Relaxed surfaces of HoNi4P2 (P42/mnm)

Miller indices refer to the conventional cell with roughly a = 7.0 Å, c = 3.6 Å. A slab's termination, or an adsorbate's site, needn't be the most stable one. Unless it was free, the lattice is the bulk crystal's, which may come from another functional.

A (211) slab with H added as an adsorbate (1 H, 8 Ho, 32 Ni and 16 P atoms), relaxed in RPBE with the first 33 atoms held:
57
Lattice="8.019 0 0 -3.2787 9.6432 0 0 0 24.1335" pbc="T T F"
P 4.146 1.6 6.583
Ni 1.927 9.258 6.627
P 0.128 1.394 6.808
Ni 3.325 7.06 6.954
Ni 2.075 2.516 7.082
Ho 4.698 4.326 7.156
Ho -0.946 9.198 7.202
Ni -0.252 3.543 7.398
Ni 1.719 5.116 7.353
P 1.182 7.31 7.404
Ni -0.671 6.078 7.517
Ni 6.095 1.692 7.788
P 5.361 7.072 7.822
Ni 4.213 9.183 7.954
Ni 3.703 1.744 8.859
P 2.532 3.767 8.946
Ni 1.766 9.171 9.074
P 6.464 3.48 9.217
Ni 0.416 4.744 9.492
Ho 0.747 1.703 9.636
Ni 6.026 5.718 9.625
Ho 3.072 6.526 9.607
Ni 0.16 7.307 9.604
Ni -2.271 8.27 9.806
P -0.325 9.53 10.003
Ni 4.432 3.848 10.208
P 3.713 9.247 10.247
Ni 5.784 1.608 10.421
Ni 2.057 3.932 11.213
Ni 3.409 1.693 11.425
P 0.849 5.936 11.386
P 4.888 5.653 11.631
Ni -1.185 6.914 11.828
Ho -0.923 3.828 11.999
Ho 1.494 8.657 12.027
Ni -1.469 9.468 12.012
Ni 7.426 0.808 12.147
Ni 4.423 7.898 12.076
P 1.369 2.066 12.414
Ni 2.805 6.013 12.555
P 5.305 1.762 12.693
Ni 4.138 3.793 12.765
Ni 0.349 5.977 13.67
Ni 1.754 3.843 13.839
P -0.794 8.09 13.782
P 3.381 7.861 14.213
Ni -2.77 9.099 14.218
Ni 6.112 0.414 14.285
Ni 0.121 1.974 14.34
Ho 5.513 5.977 14.434
Ho 3.102 1.191 14.492
Ni 5.766 3.018 14.534
Ni 1.238 8.097 14.667
P -0.307 4.131 14.817
P 3.7 3.927 15.042
Ni 2.636 5.916 14.999
H 0.849 0.722 15.219

A (211) slab with H added as an adsorbate (1 H, 8 Ho, 32 Ni and 16 P atoms), relaxed in RPBE with the first 33 atoms held:
57
Lattice="8.019 0 0 -3.2787 9.6432 0 0 0 24.1335" pbc="T T F"
P 4.146 1.6 6.583
Ni 1.927 9.258 6.627
P 0.128 1.394 6.808
Ni 3.325 7.06 6.954
Ni 2.075 2.516 7.082
Ho 4.698 4.326 7.156
Ho -0.946 9.198 7.202
Ni -0.252 3.543 7.398
Ni 1.719 5.116 7.353
P 1.182 7.31 7.404
Ni -0.671 6.078 7.517
Ni 6.095 1.692 7.788
P 5.361 7.072 7.822
Ni 4.213 9.183 7.954
Ni 3.703 1.744 8.859
P 2.532 3.767 8.946
Ni 1.766 9.171 9.074
P 6.464 3.48 9.217
Ni 0.416 4.744 9.492
Ho 0.747 1.703 9.636
Ni 6.026 5.718 9.625
Ho 3.072 6.526 9.607
Ni 0.16 7.307 9.604
Ni -2.271 8.27 9.806
P -0.325 9.53 10.003
Ni 4.432 3.848 10.208
P 3.713 9.247 10.247
Ni 5.784 1.608 10.421
Ni 2.057 3.932 11.213
Ni 3.409 1.693 11.425
P 0.849 5.936 11.386
P 4.888 5.653 11.631
Ni -1.185 6.914 11.828
Ho -0.925 3.833 11.996
Ni 4.413 7.886 12.046
Ho 1.491 8.662 12.026
Ni -1.47 9.466 12.016
Ni 7.433 0.803 12.133
P 1.379 2.06 12.42
Ni 2.801 6.01 12.556
P 5.321 1.754 12.706
Ni 4.137 3.79 12.768
Ni 0.348 6.001 13.671
Ni 1.746 3.84 13.839
P -0.803 8.11 13.803
P 3.357 7.823 14.181
Ni -2.79 9.086 14.184
Ni 6.164 0.411 14.325
Ni 0.104 2.007 14.297
Ho 5.51 5.982 14.434
Ho 3.157 1.202 14.481
Ni 5.765 3.043 14.544
Ni 1.237 8.121 14.667
P -0.303 4.161 14.819
P 3.695 3.929 15.046
Ni 2.62 5.901 15.006
H 7.761 0.613 15.155

A (211) slab with H added as an adsorbate (1 H, 8 Ho, 32 Ni and 16 P atoms), relaxed in RPBE with the first 33 atoms held:
57
Lattice="8.019 0 0 -3.2787 9.6432 0 0 0 24.1335" pbc="T T F"
P 4.146 1.6 6.583
Ni 1.927 9.258 6.627
P 0.128 1.394 6.808
Ni 3.325 7.06 6.954
Ni 2.075 2.516 7.082
Ho 4.698 4.326 7.156
Ho -0.946 9.198 7.202
Ni -0.252 3.543 7.398
Ni 1.719 5.116 7.353
P 1.182 7.31 7.404
Ni -0.671 6.078 7.517
Ni 6.095 1.692 7.788
P 5.361 7.072 7.822
Ni 4.213 9.183 7.954
Ni 3.703 1.744 8.859
P 2.532 3.767 8.946
Ni 1.766 9.171 9.074
P 6.464 3.48 9.217
Ni 0.416 4.744 9.492
Ho 0.747 1.703 9.636
Ni 6.026 5.718 9.625
Ho 3.072 6.526 9.607
Ni 0.16 7.307 9.604
Ni -2.271 8.27 9.806
P -0.325 9.53 10.003
Ni 4.432 3.848 10.208
P 3.713 9.247 10.247
Ni 5.784 1.608 10.421
Ni 2.057 3.932 11.213
Ni 3.409 1.693 11.425
P 0.849 5.936 11.386
P 4.888 5.653 11.631
Ni -1.185 6.914 11.828
Ho -0.926 3.84 12.003
Ni 4.404 7.865 11.992
Ho 1.474 8.658 12.007
Ni -1.459 9.465 12.01
Ni 7.434 0.794 12.134
P 1.386 2.069 12.418
Ni 2.788 6.029 12.622
P 5.311 1.765 12.68
Ni 4.148 3.795 12.761
Ni 0.343 5.988 13.697
P -0.798 8.076 13.815
Ni 1.76 3.866 13.862
P 3.353 7.873 14.125
Ni -2.79 9.069 14.098
Ni 0.094 1.985 14.231
Ni 6.131 0.417 14.264
Ho 3.142 1.145 14.473
Ni 5.776 3.002 14.548
Ho 5.488 5.973 14.515
Ni 1.252 8.099 14.675
P -0.3 4.131 14.827
P 3.695 3.826 15.013
Ni 2.834 5.897 15.149
H 3.797 6.254 16.271

A (211) slab (8 Ho, 32 Ni and 16 P atoms), relaxed in RPBE with the first 33 atoms held:
56
Lattice="8.019 0 0 -3.2787 9.6432 0 0 0 24.1335" pbc="T T F"
P 4.146 1.6 6.583
Ni 1.927 9.258 6.627
P 0.128 1.394 6.808
Ni 3.325 7.06 6.954
Ni 2.075 2.516 7.082
Ho 4.698 4.326 7.156
Ho -0.946 9.198 7.202
Ni -0.252 3.543 7.398
Ni 1.719 5.116 7.353
P 1.182 7.31 7.404
Ni -0.671 6.078 7.517
Ni 6.095 1.692 7.788
P 5.361 7.072 7.822
Ni 4.213 9.183 7.954
Ni 3.703 1.744 8.859
P 2.532 3.767 8.946
Ni 1.766 9.171 9.074
P 6.464 3.48 9.217
Ni 0.416 4.744 9.492
Ho 0.747 1.703 9.636
Ni 6.026 5.718 9.625
Ho 3.072 6.526 9.607
Ni 0.16 7.307 9.604
Ni -2.271 8.27 9.806
P -0.325 9.53 10.003
Ni 4.432 3.848 10.208
P 3.713 9.247 10.247
Ni 5.784 1.608 10.421
Ni 2.057 3.932 11.213
Ni 3.409 1.693 11.425
P 0.849 5.936 11.386
P 4.888 5.653 11.631
Ni -1.185 6.914 11.828
Ho -0.924 3.836 11.997
Ni 4.402 7.877 12.032
Ho 1.492 8.657 12.027
Ni -1.463 9.466 12.008
Ni 7.425 0.796 12.142
P 1.378 2.062 12.416
Ni 2.798 6.01 12.557
P 5.309 1.774 12.688
Ni 4.139 3.796 12.774
Ni 0.349 6.001 13.679
Ni 1.746 3.85 13.846
P -0.797 8.113 13.81
Ni -2.784 9.106 14.118
Ni 0.076 1.997 14.234
P 3.381 7.875 14.232
Ni 6.123 0.424 14.281
Ho 5.509 5.986 14.432
Ho 3.143 1.216 14.478
Ni 5.767 3.025 14.551
Ni 1.237 8.122 14.68
P -0.306 4.146 14.824
Ni 2.636 5.927 15.006
P 3.695 3.939 15.051

A (211) slab with CH3 added as an adsorbate (1 C, 3 H, 8 Ho, 32 Ni and 16 P atoms), relaxed in RPBE with the first 33 atoms held:
60
Lattice="8.019 0 0 -3.2787 9.6432 0 0 0 24.1335" pbc="T T F"
P 4.146 1.6 6.583
Ni 1.927 9.258 6.627
P 0.128 1.394 6.808
Ni 3.325 7.06 6.954
Ni 2.075 2.516 7.082
Ho 4.698 4.326 7.156
Ho -0.946 9.198 7.202
Ni -0.252 3.543 7.398
Ni 1.719 5.116 7.353
P 1.182 7.31 7.404
Ni -0.671 6.078 7.517
Ni 6.095 1.692 7.788
P 5.361 7.072 7.822
Ni 4.213 9.183 7.954
Ni 3.703 1.744 8.859
P 2.532 3.767 8.946
Ni 1.766 9.171 9.074
P 6.464 3.48 9.217
Ni 0.416 4.744 9.492
Ho 0.747 1.703 9.636
Ni 6.026 5.718 9.625
Ho 3.072 6.526 9.607
Ni 0.16 7.307 9.604
Ni -2.271 8.27 9.806
P -0.325 9.53 10.003
Ni 4.432 3.848 10.208
P 3.713 9.247 10.247
Ni 5.784 1.608 10.421
Ni 2.057 3.932 11.213
Ni 3.409 1.693 11.425
P 0.849 5.936 11.386
P 4.888 5.653 11.631
Ni -1.185 6.914 11.828
Ho -0.923 3.845 11.999
Ni 4.401 7.868 12.011
Ho 1.487 8.658 12.039
Ni -1.471 9.47 12.001
Ni 7.368 0.774 12.199
P 1.361 2.057 12.41
Ni 2.804 6.007 12.548
P 5.32 1.772 12.698
Ni 4.136 3.796 12.767
Ni 0.38 6.073 13.691
Ni 1.747 3.853 13.83
P -0.787 8.121 13.804
Ni -2.793 9.092 14.1
Ni 0.067 2.016 14.235
P 3.376 7.843 14.167
Ni 6.086 0.43 14.394
Ho 5.523 5.995 14.431
Ho 3.15 1.228 14.471
Ni 5.78 3.075 14.529
P -0.288 4.182 14.817
Ni 1.23 8.186 14.802
P 3.693 3.954 15.039
Ni 2.623 5.929 14.997
C 4.918 0.052 16.203
H 5.901 0.377 16.595
H 4.201 0.789 16.634
H 1.436 8.732 16.742

A (211) slab with CH3 added as an adsorbate (1 C, 3 H, 8 Ho, 32 Ni and 16 P atoms), relaxed in RPBE with the first 33 atoms held:
60
Lattice="8.019 0 0 -3.2787 9.6432 0 0 0 24.1335" pbc="T T F"
P 4.146 1.6 6.583
Ni 1.927 9.258 6.627
P 0.128 1.394 6.808
Ni 3.325 7.06 6.954
Ni 2.075 2.516 7.082
Ho 4.698 4.326 7.156
Ho -0.946 9.198 7.202
Ni -0.252 3.543 7.398
Ni 1.719 5.116 7.353
P 1.182 7.31 7.404
Ni -0.671 6.078 7.517
Ni 6.095 1.692 7.788
P 5.361 7.072 7.822
Ni 4.213 9.183 7.954
Ni 3.703 1.744 8.859
P 2.532 3.767 8.946
Ni 1.766 9.171 9.074
P 6.464 3.48 9.217
Ni 0.416 4.744 9.492
Ho 0.747 1.703 9.636
Ni 6.026 5.718 9.625
Ho 3.072 6.526 9.607
Ni 0.16 7.307 9.604
Ni -2.271 8.27 9.806
P -0.325 9.53 10.003
Ni 4.432 3.848 10.208
P 3.713 9.247 10.247
Ni 5.784 1.608 10.421
Ni 2.057 3.932 11.213
Ni 3.409 1.693 11.425
P 0.849 5.936 11.386
P 4.888 5.653 11.631
Ni -1.185 6.914 11.828
Ho -0.914 3.825 12.003
Ho 1.495 8.656 12.023
Ni -1.467 9.464 12.021
Ni 4.436 7.91 12.118
Ni 7.426 0.815 12.15
P 1.365 2.06 12.426
Ni 2.808 6.013 12.54
P 5.305 1.77 12.68
Ni 4.138 3.793 12.763
Ni 0.355 5.977 13.663
Ni 1.752 3.845 13.842
P -0.791 8.079 13.776
P 3.395 7.875 14.218
Ni 6.098 0.413 14.258
Ni -2.738 9.137 14.293
Ni 0.133 1.958 14.354
Ho 5.513 5.969 14.423
Ho 3.097 1.172 14.491
Ni 5.761 3.013 14.533
Ni 1.246 8.088 14.656
P -0.315 4.14 14.807
P 3.699 3.923 15.041
Ni 2.65 5.919 14.982
C 0.886 0.628 16.036
H 0.327 1.522 16.39
H 1.896 0.73 16.508
H -2.845 9.435 16.595
